Relaxed structures: F-43m SiGe(110) on Fm-3m CaF2(110)

1 cell of SiGe(110) on 1 of CaF2(110), with [1-10] along [1-10]; the film is strained by −1.9% and −1.9% in the plane and +1.3% along its normal. The learned potential PET-MAD placed the film on the substrate, for up to three pairs of terminations. DFT then relaxed up to 6 Å on each side of the interface, with the rest of the substrate held and the rest of the film rigid, and the same atoms of each slab alone.

The strained slab of F-43m SiGe(110) alone (Ge12H2Si12), relaxed in r2SCAN+rVV10:
26
Lattice="3.8374 0 0 0 5.4269 0 0 0 38.4" pbc="T T F"
Ge 3.836 1.995 7.54
Si 1.917 3.19 8.331
Si 0 0.964 9.785
Ge 1.919 4.983 9.869
Ge 0 2.247 11.82
Si 1.919 3.639 11.864
Si 0 0.936 13.829
Ge 1.917 4.981 13.829
Ge 3.836 2.267 15.809
Si 1.919 3.649 15.809
Si 0 0.936 17.79
Ge 1.917 4.981 17.789
Ge 3.836 2.267 19.77
Si 1.919 3.649 19.77
Ge 1.917 4.981 21.75
Si 0 0.936 21.75
Ge 3.836 2.267 23.73
Si 1.919 3.649 23.73
Si 0 0.937 25.707
Ge 1.92 4.982 25.706
Ge 0.003 2.267 27.684
Si 1.921 3.654 27.686
Ge 1.922 5.003 29.64
Si 0.003 0.938 29.655
H 0.003 1.849 30.837
H 1.925 4.074 30.865
